Relaxed crystal structures

Ni5Pd12Zn (Cmmm), relaxed in r2SCAN:
{"group": "Cmmm", "cell": {"a": 10.868, "b": 11.734, "c": 3.891}, "sites": [["Ni", "2a", 0, 0, 0], ["Ni", "4i", 0, 0.3294, 0], ["Ni", "4j", 0, 0.1641, 0.5], ["Pd", "4g", 0.3445, 0, 0], ["Pd", "4h", 0.1585, 0, 0.5], ["Pd", "8p", 0.1572, 0.1657, 0], ["Pd", "8q", 0.1564, 0.3317, 0.5], ["Zn", "2c", 0.5, 0, 0.5]]}

Rh2NiSn (Fm-3m), relaxed in r2SCAN:
{"group": "Fm-3m", "cell": {"a": 6.139}, "sites": [["Rh", "8c", 0.25, 0.25, 0.25], ["Ni", "4a", 0, 0, 0], ["Sn", "4b", 0.5, 0.5, 0.5]]}
